Relaxed structures: P6422 TaSi2(10-11) on I4/mmm Y2BiO2(001)

4 cells of TaSi2(10-11) on 10 of Y2BiO2(001), with [1-10-1] along [110]; the film is strained by +3.6% and −2.8% in the plane and +0.1% along its normal. The learned potential PET-MAD placed the film on the substrate, for up to three pairs of terminations. DFT then relaxed up to 6 Å on each side of the interface, with the rest of the substrate held and the rest of the film rigid, and the same atoms of each slab alone.

The interface (20 Bi, 40 O, 96 Si, 48 Ta and 40 Y atoms), relaxed in r2SCAN+rVV10:
244
Lattice="-7.7103 7.7103 0 -11.5655 -7.7103 0 0 0 40.32" pbc="T T F"
Bi -11.573 -3.856 6.809
Bi -7.718 -3.856 6.809
Bi -15.428 -0.001 6.809
Bi -11.573 -0.001 6.809
Bi -7.718 -0.001 6.809
Bi -3.863 -0.001 6.809
Bi -0.008 -0.001 6.809
Bi -11.573 3.854 6.809
Bi -7.718 3.854 6.809
Bi -3.863 3.854 6.809
Y -9.648 -5.783 9.273
Y -13.503 -1.927 9.273
Y -9.648 -1.927 9.273
Y -5.793 -1.927 9.273
Y -13.503 1.928 9.273
Y -9.648 1.928 9.273
Y -5.793 1.928 9.273
Y -1.938 1.928 9.273
Y -9.648 5.783 9.273
Y -5.793 5.783 9.273
O -11.574 -5.781 10.393
O -13.502 -3.854 10.392
O -9.646 -3.854 10.392
O -5.791 -3.854 10.392
O -15.429 -1.926 10.393
O -11.574 -1.926 10.393
O -7.719 -1.926 10.393
O -3.864 -1.926 10.393
O -17.357 0.001 10.392
O -13.502 0.001 10.392
O -9.646 0.001 10.392
O -5.791 0.001 10.392
O -1.936 0.001 10.392
O -15.429 1.929 10.393
O -11.574 1.929 10.393
O -7.719 1.929 10.393
O -3.864 1.929 10.393
O -9.646 3.856 10.392
O -5.791 3.856 10.392
O -7.719 5.784 10.393
Y -11.576 -3.853 11.48
Y -7.721 -3.853 11.48
Y -15.431 0.002 11.48
Y -11.576 0.002 11.48
Y -7.721 0.002 11.48
Y -3.866 0.002 11.48
Y -0.011 0.002 11.48
Y -11.576 3.858 11.48
Y -7.721 3.858 11.48
Y -3.866 3.858 11.48
Bi -9.638 -5.783 13.69
Bi -13.493 -1.928 13.69
Bi -9.638 -1.928 13.69
Bi -5.783 -1.928 13.69
Bi -13.493 1.928 13.69
Bi -9.638 1.928 13.69
Bi -5.783 1.928 13.69
Bi -1.928 1.928 13.69
Bi -9.638 5.783 13.69
Bi -5.783 5.783 13.69
Y -11.572 -3.914 15.885
Y -7.708 -3.934 15.89
Y -11.569 0.039 15.907
Y -7.684 0.033 15.888
Y -3.83 0.026 15.947
Y -11.548 3.806 15.906
Y -7.705 3.863 15.922
Y -3.86 3.85 15.9
Y -15.452 0.024 15.987
Y -0.012 0.007 16.024
O -11.563 -1.934 16.946
O -7.691 -1.948 16.929
O -13.493 -3.876 16.983
O -9.646 -3.926 16.982
O -15.43 -1.928 17.03
O -3.842 -1.947 16.967
O -9.615 0.034 17.001
O -5.773 0.015 17.044
O -13.492 3.785 17.003
O -9.628 3.837 17.041
O -5.771 3.872 17.014
O -13.486 0.04 17.062
O -11.556 1.917 17.116
O -7.7 1.934 17.079
O -3.854 1.946 17.111
O -7.724 5.773 17.065
O -11.571 -5.778 17.152
O -17.364 0.013 17.171
O -1.949 -0.004 17.155
O -15.429 1.921 17.151
Y -9.621 -1.951 17.92
Y -5.764 -1.977 17.981
Y -13.484 -1.93 18.012
Y -9.623 1.937 18.146
Y -5.786 1.971 18.13
Y -13.498 -5.732 18.192
Y -9.64 -5.747 18.248
Y -13.487 1.94 18.206
Y -9.671 5.722 18.15
Y -5.794 5.756 18.165
Si -11.803 4.158 20.225
Si -8.873 -3.517 20.34
Si -7.073 4.092 20.259
Si -13.729 -3.566 20.392
Si -12.121 -6.553 20.865
Si -15.091 1.184 20.851
Ta -10.205 -1.352 21.023
Ta -5.375 -1.361 21.041
Ta -14.988 -1.343 21.007
Si -5.412 1.141 20.983
Si -10.293 1.16 20.971
Ta -8.242 6.36 21.027
Ta -11.213 -4.23 21.435
Ta -6.399 -4.221 21.448
Ta -4.463 3.451 21.448
Ta -9.3 3.461 21.474
Si -10.676 5.617 21.85
Si -5.851 5.6 21.815
Si -12.596 -2.081 21.918
Si -7.788 -2.069 21.921
Ta -17.504 0.441 22.011
Ta -3.028 0.447 22.041
Ta -12.722 0.456 22.023
Ta -7.877 0.462 22.052
Si -13.582 -4.971 22.427
Si -8.776 -4.966 22.401
Si -11.691 2.764 22.393
Si -6.853 2.764 22.41
Si -14.79 -2.822 23.181
Si -9.97 -2.825 23.194
Si -5.148 -2.82 23.199
Si -8.033 4.896 23.186
Si -15.029 -0.276 23.264
Si -10.202 -0.276 23.282
Si -5.372 -0.273 23.287
Si -0.56 -0.269 23.269
Si -11.074 -5.784 23.767
Si -13.977 1.925 23.774
Si -9.159 1.923 23.787
Si -4.332 1.925 23.777
Ta -12.411 -3.593 24.336
Ta -7.597 -3.593 24.327
Si -17.494 -0.997 24.27
Si -12.684 -0.989 24.286
Si -7.861 -0.992 24.294
Si -3.035 -0.998 24.283
Ta -10.484 4.115 24.322
Ta -5.661 4.113 24.33
Ta -16.361 1.24 24.917
Ta -11.547 1.241 24.925
Ta -6.727 1.242 24.921
Ta -1.903 1.24 24.915
Si -14.846 -4.319 25.531
Si -10.027 -4.321 25.528
Ta -14.992 -1.732 25.525
Ta -10.173 -1.73 25.531
Ta -5.349 -1.729 25.533
Si -12.921 3.392 25.528
Si -8.099 3.395 25.532
Ta -8.239 5.98 25.528
Si -11.018 -7.164 26.011
Si -13.909 0.547 26.011
Si -9.09 0.547 26.011
Si -4.271 0.547 26.011
Si -12.277 -5.002 26.662
Si -12.474 -2.464 26.713
Si -7.655 -2.464 26.713
Si -15.168 2.708 26.662
Si -10.349 2.708 26.662
Si -5.53 2.708 26.662
Si -10.546 5.246 26.713
Si -5.728 5.246 26.713
Si -16.247 -0.257 27.287
Si -11.429 -0.257 27.287
Si -6.61 -0.257 27.287
Si -1.791 -0.257 27.287
Ta -9.886 -5.754 27.845
Si -14.953 -3.159 27.811
Si -10.134 -3.159 27.811
Si -5.315 -3.159 27.811
Ta -12.778 1.956 27.845
Ta -7.959 1.956 27.845
Ta -3.14 1.956 27.845
Si -8.207 4.551 27.811
Ta -13.808 -0.946 28.413
Ta -8.989 -0.946 28.413
Ta -4.17 -0.946 28.413
Ta -7.061 6.764 28.413
Si -12.301 -6.489 29.023
Ta -12.423 -3.914 28.989
Ta -7.604 -3.914 28.989
Si -15.193 1.222 29.023
Si -10.374 1.222 29.023
Si -5.555 1.222 29.023
Ta -10.495 3.797 28.989
Ta -5.676 3.797 28.989
Si -16.194 -1.674 29.491
Si -11.375 -1.674 29.491
Si -6.556 -1.674 29.491
Si -9.447 6.036 29.491
Si -9.909 -4.668 30.211
Si -17.437 0.505 30.168
Si -12.618 0.505 30.168
Si -7.799 0.505 30.168
Si -2.98 0.505 30.168
Si -12.8 3.042 30.211
Si -7.981 3.042 30.211
Si -3.162 3.042 30.211
Si -13.678 -2.446 30.772
Si -8.859 -2.446 30.772
Si -4.04 -2.446 30.772
Si -6.931 5.264 30.772
Ta -15.055 -0.24 31.228
Ta -10.236 -0.24 31.228
Ta -5.417 -0.24 31.228
Ta -0.598 -0.24 31.228
Si -12.389 -5.361 31.353
Si -15.28 2.349 31.353
Si -10.461 2.349 31.353
Si -5.642 2.349 31.353
Ta -16.06 -3.103 31.873
Ta -11.241 -3.103 31.873
Ta -6.422 -3.103 31.873
Ta -9.313 4.607 31.873
Ta -9.916 -6.115 32.485
Ta -12.808 1.595 32.485
Ta -7.989 1.595 32.485
Ta -3.17 1.595 32.485
Si -17.438 -1.015 32.574
Si -12.618 -1.015 32.574
Si -7.8 -1.015 32.574
Si -2.981 -1.015 32.574
Si -13.647 -3.775 32.938
Si -8.828 -3.775 32.938
Si -11.72 3.936 32.938
Si -6.901 3.936 32.938
Si -12.364 -6.732 33.581
Si -14.848 -1.42 33.616
Si -10.029 -1.42 33.616
Si -5.21 -1.42 33.616
Si -15.255 0.978 33.581
Si -10.436 0.978 33.581
Si -5.617 0.978 33.581
Si -8.101 6.29 33.616

The strained slab of P6422 TaSi2(10-11) alone (96 Si and 48 Ta atoms), relaxed in r2SCAN+rVV10:
144
Lattice="-7.7103 7.7103 0 -11.5655 -7.7103 0 0 0 26.88" pbc="T T F"
Si -13.656 -3.921 6.793
Si -8.837 -3.922 6.793
Si -11.727 3.79 6.794
Si -6.909 3.789 6.794
Si -12.201 -6.888 7.39
Ta -14.991 -1.731 7.437
Ta -10.17 -1.729 7.436
Ta -5.35 -1.729 7.436
Si -15.092 0.822 7.39
Si -10.274 0.822 7.39
Si -5.454 0.822 7.39
Ta -8.243 5.98 7.437
Ta -11.204 -4.583 7.965
Ta -14.096 3.127 7.965
Ta -9.276 3.127 7.966
Ta -4.457 3.128 7.965
Si -12.589 -2.415 8.334
Si -7.769 -2.415 8.333
Si -10.66 5.295 8.336
Si -5.843 5.294 8.338
Ta -17.524 0.128 8.515
Ta -12.705 0.128 8.515
Ta -7.886 0.128 8.515
Ta -3.067 0.128 8.515
Si -13.602 -5.278 8.862
Si -8.783 -5.278 8.861
Si -11.675 2.433 8.86
Si -6.855 2.432 8.86
Si -14.79 -3.129 9.652
Si -9.971 -3.129 9.651
Si -5.151 -3.129 9.651
Si -15.027 -0.602 9.708
Si -10.209 -0.602 9.707
Si -5.389 -0.602 9.707
Si -8.043 4.581 9.651
Si -8.28 7.109 9.708
Si -11.089 -6.109 10.245
Si -13.981 1.602 10.246
Si -9.162 1.602 10.246
Si -4.343 1.602 10.245
Si -17.523 -1.316 10.746
Si -12.704 -1.316 10.747
Si -7.886 -1.315 10.746
Si -3.066 -1.316 10.746
Ta -12.422 -3.916 10.787
Ta -7.603 -3.916 10.787
Ta -10.495 3.794 10.787
Ta -5.676 3.794 10.787
Ta -16.376 0.907 11.386
Ta -11.557 0.907 11.385
Ta -6.738 0.907 11.385
Ta -1.919 0.907 11.385
Si -10.034 -4.641 11.995
Ta -15.009 -2.051 11.996
Ta -10.19 -2.051 11.996
Ta -5.371 -2.051 11.996
Si -12.925 3.069 11.995
Si -8.106 3.069 11.996
Si -3.288 3.069 11.996
Ta -8.262 5.659 11.996
Si -18.745 0.221 12.476
Si -13.926 0.221 12.476
Si -9.107 0.221 12.476
Si -4.288 0.221 12.476
Si -12.294 -5.327 13.128
Si -15.186 2.383 13.128
Si -10.367 2.383 13.128
Si -5.548 2.383 13.128
Si -12.492 -2.79 13.179
Si -7.673 -2.79 13.179
Si -10.564 4.921 13.179
Si -5.745 4.921 13.179
Si -16.265 -0.582 13.752
Si -11.446 -0.582 13.752
Si -6.627 -0.582 13.752
Si -1.808 -0.582 13.752
Ta -9.904 -6.08 14.311
Si -14.971 -3.484 14.277
Si -10.152 -3.484 14.277
Si -5.333 -3.484 14.277
Ta -12.795 1.631 14.311
Ta -7.976 1.631 14.311
Ta -3.157 1.631 14.311
Si -8.224 4.226 14.277
Ta -13.825 -1.271 14.879
Ta -9.006 -1.271 14.879
Ta -4.187 -1.271 14.879
Ta -7.079 6.439 14.879
Si -12.319 -6.814 15.489
Ta -12.44 -4.239 15.455
Ta -7.621 -4.239 15.455
Si -15.21 0.896 15.489
Si -10.391 0.896 15.489
Si -5.572 0.896 15.489
Ta -10.513 3.471 15.455
Ta -5.694 3.471 15.455
Si -16.211 -2 15.956
Si -11.392 -2 15.956
Si -6.573 -2 15.956
Si -9.465 5.711 15.956
Si -17.455 0.179 16.634
Si -12.636 0.179 16.634
Si -7.817 0.179 16.634
Si -2.998 0.179 16.634
Si -9.927 -4.993 16.677
Si -12.818 2.717 16.677
Si -7.999 2.717 16.677
Si -3.18 2.717 16.677
Si -13.695 -2.771 17.238
Si -8.876 -2.771 17.238
Si -11.768 4.939 17.238
Si -6.949 4.939 17.238
Ta -15.073 -0.566 17.694
Ta -10.254 -0.566 17.694
Ta -5.435 -0.566 17.694
Ta -8.326 7.145 17.694
Si -12.406 -5.686 17.819
Si -15.297 2.024 17.819
Si -10.478 2.024 17.819
Si -5.66 2.024 17.819
Ta -11.258 -3.428 18.339
Ta -6.44 -3.428 18.339
Ta -9.331 4.282 18.339
Ta -4.512 4.282 18.339
Ta -9.934 -6.44 18.951
Si -17.455 -1.34 19.04
Si -12.636 -1.34 19.04
Si -7.817 -1.34 19.04
Si -2.998 -1.34 19.04
Ta -12.825 1.27 18.951
Ta -8.006 1.27 18.951
Ta -3.188 1.27 18.951
Si -13.665 -4.1 19.403
Si -8.846 -4.1 19.403
Si -11.737 3.61 19.403
Si -6.918 3.61 19.403
Si -15.273 0.653 20.046
Si -10.454 0.653 20.046
Si -5.635 0.653 20.046
Si -0.816 0.653 20.046
Si -14.866 -1.745 20.081
Si -10.047 -1.745 20.081
Si -5.228 -1.745 20.081
Si -8.119 5.965 20.081
